Relaxed surfaces of SiCr5 (P-3m1)

Miller indices refer to the conventional cell with roughly a = 4.1 Å, c = 5.0 Å. A slab's termination, or an adsorbate's site, needn't be the most stable one. Unless it was free, the lattice is the bulk crystal's, which may come from another functional.

A (01-12) slab (20 Cr and 4 Si atoms, net moment 9.1 μB), relaxed in RPBE:
24
Lattice="4.0838 0 0 0 8.6678 0 0 0 20.4873" pbc="T T F"
Si 2.042 5.765 7.03
Cr 0 1.464 7.103
Cr 0 7.186 7.145
Cr 2.042 3.008 7.174
Cr 0 4.364 7.255
Cr 2.042 8.597 7.317
Cr 2.042 1.499 9.156
Cr 0 2.855 9.246
Cr 2.042 4.346 9.229
Cr 0 5.802 9.183
Cr 2.042 7.187 9.246
Si 0 8.666 9.196
Cr 2.042 0.031 11.241
Cr 0 4.367 11.242
Cr 0 1.387 11.332
Si 2.042 2.888 11.291
Cr 2.042 5.752 11.304
Cr 0 7.208 11.259
Cr 0 2.957 13.171
Cr 2.042 7.19 13.232
Cr 2.042 4.368 13.342
Cr 0 8.546 13.313
Cr 2.042 1.422 13.385
Si 0 5.789 13.457

A (01-12) slab with O added as an adsorbate (40 Cr, 1 O and 8 Si atoms, net moment 17.1 μB), relaxed in RPBE with the first 24 atoms held:
49
Lattice="8.1677 0 0 0 8.6678 0 0 0 20.4873" pbc="T T F"
Si 2.042 5.765 5.78
Si 6.126 5.765 5.78
Cr 0 1.464 5.853
Cr 4.084 1.464 5.853
Cr 2.042 3.008 5.924
Cr 6.126 3.008 5.924
Cr 0 7.186 5.895
Cr 4.084 7.186 5.895
Cr 0 4.364 6.005
Cr 4.084 4.364 6.005
Cr 2.042 8.597 6.067
Cr 6.126 8.597 6.067
Cr 2.042 1.499 7.906
Cr 6.126 1.499 7.906
Cr 0 5.802 7.933
Cr 4.084 5.802 7.933
Si 0 8.666 7.946
Si 4.084 8.666 7.946
Cr 0 2.855 7.996
Cr 4.084 2.855 7.996
Cr 2.042 4.346 7.979
Cr 6.126 4.346 7.979
Cr 2.042 7.187 7.996
Cr 6.126 7.187 7.996
Cr 2.049 0.032 9.984
Cr 6.117 0.032 9.983
Si 2.053 2.894 10.024
Si 6.137 2.894 10.033
Cr 0.009 4.357 10.024
Cr 4.086 4.374 9.985
Cr 6.129 5.756 10.047
Cr 0.002 7.216 10.005
Cr 4.078 7.207 10.007
Cr 0.001 1.399 10.096
Cr 4.081 1.383 10.072
Cr 2.04 5.751 10.059
Cr 4.156 2.951 11.873
Cr 8.024 2.9 11.99
Cr 2.053 7.201 11.984
Cr 6.104 7.201 11.973
Cr 8.163 8.541 12.035
Cr 6.104 1.415 12.101
Cr 6.13 4.368 12.077
Cr 4.065 8.561 12.059
Cr 2.055 1.472 12.166
Cr 2.029 4.303 12.171
Si 0.002 5.825 12.16
Si 4.062 5.771 12.187
O 1.283 2.868 13.209

A (01-12) slab with O added as an adsorbate (40 Cr, 1 O and 8 Si atoms, net moment 17.1 μB), relaxed in RPBE with the first 24 atoms held:
49
Lattice="8.1677 0 0 0 8.6678 0 0 0 20.4873" pbc="T T F"
Si 2.042 5.765 5.78
Si 6.126 5.765 5.78
Cr 0 1.464 5.853
Cr 4.084 1.464 5.853
Cr 2.042 3.008 5.924
Cr 6.126 3.008 5.924
Cr 0 7.186 5.895
Cr 4.084 7.186 5.895
Cr 0 4.364 6.005
Cr 4.084 4.364 6.005
Cr 2.042 8.597 6.067
Cr 6.126 8.597 6.067
Cr 2.042 1.499 7.906
Cr 6.126 1.499 7.906
Cr 0 5.802 7.933
Cr 4.084 5.802 7.933
Si 0 8.666 7.946
Si 4.084 8.666 7.946
Cr 0 2.855 7.996
Cr 4.084 2.855 7.996
Cr 2.042 4.346 7.979
Cr 6.126 4.346 7.979
Cr 2.042 7.187 7.996
Cr 6.126 7.187 7.996
Cr 2.037 0.038 9.973
Cr 6.124 0.02 9.987
Si 2.043 2.885 10.033
Si 6.12 2.893 10.031
Cr 0 4.365 9.982
Cr 4.081 4.369 9.99
Cr 2.043 5.753 10.05
Cr 0.006 7.216 10.026
Cr 4.074 7.208 10.018
Cr 4.075 1.391 10.078
Cr 8.163 1.391 10.071
Cr 6.127 5.751 10.056
Cr 4.07 2.946 11.912
Cr 0.016 2.956 11.885
Cr 6.128 7.207 11.989
Cr 6.122 1.431 12.107
Cr 2.048 4.371 12.07
Cr 6.11 4.352 12.084
Si 8.157 5.762 12.149
Cr 2.04 7.216 12.066
Cr 4.159 8.571 12.054
Cr 8.104 8.595 12.083
Cr 2.021 1.437 12.151
Si 4.083 5.8 12.192
O 1.527 8.666 13.227
